Relaxed structures: Na2LiWO3F3

In Na2LiWO3F3, every F atom was replaced by H, Cl or Br. Each began in the structure of Na2LiWO3F3, and the atoms and the lattice relaxed within its symmetry.

Na2LiWO3F3 (R3), relaxed in r2SCAN (VASP):
{"group": "R3", "cell": {"a": 5.308, "c": 15.056}, "sites": [["F", "9b", 0.0194, 0.7274, 0.6194], ["Li", "3a", 0, 0, 0.0132], ["Na", "3a", 0, 0, 0.2137], ["Na", "3a", 0, 0, 0.5017], ["O", "9b", 0.0123, 0.3871, 0.4352], ["W", "3a", 0, 0, 0.718]]}

Na2LiWO3F3 (R3), relaxed in HSE06 (VASP):
{"group": "R3", "cell": {"a": 5.354, "c": 15.225}, "sites": [["F", "9b", 0.0626, 0.683, 0.0463], ["Li", "3a", 0, 0, 0.984], ["Na", "3a", 0, 0, 0.5003], ["Na", "3a", 0, 0, 0.786], ["O", "9b", 0.0592, 0.3499, 0.8993], ["W", "3a", 0, 0, 0.2828]]}

Na2LiWO3H3 (R3), relaxed in PBEsol (VASP):
{"group": "R3", "cell": {"a": 5.483, "c": 14.122}, "sites": [["H", "9b", 0.1061, 0.6725, 0.2873], ["Li", "3a", 0, 0, 0.0308], ["Na", "3a", 0, 0, 0.2221], ["Na", "3a", 0, 0, 0.486], ["O", "9b", 0.0013, 0.3898, 0.4311], ["W", "3a", 0, 0, 0.7163]]}

Na2LiWO3H3 (R3), relaxed in HSE06 (VASP):
{"group": "R3", "cell": {"a": 5.5, "c": 14.272}, "sites": [["H", "9b", 0.0119, 0.7786, 0.3788], ["Li", "3a", 0, 0, 0.9655], ["Na", "3a", 0, 0, 0.5145], ["Na", "3a", 0, 0, 0.7792], ["O", "9b", 0.06, 0.3378, 0.9032], ["W", "3a", 0, 0, 0.2845]]}

Na2LiWO3Cl3 (R3), unstable to distortion according to a learned potential, relaxed in PBEsol (VASP):
{"group": "R3", "cell": {"a": 5.912, "c": 16.724}, "sites": [["Cl", "9b", 0.0015, 0.6914, 0.3765], ["Li", "3a", 0, 0, 0.9765], ["Na", "3a", 0, 0, 0.5216], ["Na", "3a", 0, 0, 0.8112], ["O", "9b", 0.0834, 0.3705, 0.8934], ["W", "3a", 0, 0, 0.2707]]}

Na2LiWO3Br3 (R3), relaxed in PBEsol (VASP):
{"group": "R3", "cell": {"a": 6.395, "c": 16.098}, "sites": [["Br", "9b", 0.0297, 0.692, 0.3051], ["Li", "3a", 0, 0, 0.9202], ["Na", "3a", 0, 0, 0.1585], ["Na", "3a", 0, 0, 0.4681], ["O", "9b", 0.0138, 0.2555, 0.7996], ["W", "3a", 0, 0, 0.7496]]}

Na2LiWO3Br3 (R3), relaxed in HSE06 (VASP):
{"group": "R3", "cell": {"a": 6.449, "c": 16.463}, "sites": [["Br", "9b", 0.0292, 0.688, 0.3073], ["Li", "3a", 0, 0, 0.9236], ["Na", "3a", 0, 0, 0.1642], ["Na", "3a", 0, 0, 0.4526], ["O", "9b", 0.0132, 0.2517, 0.7989], ["W", "3a", 0, 0, 0.7513]]}
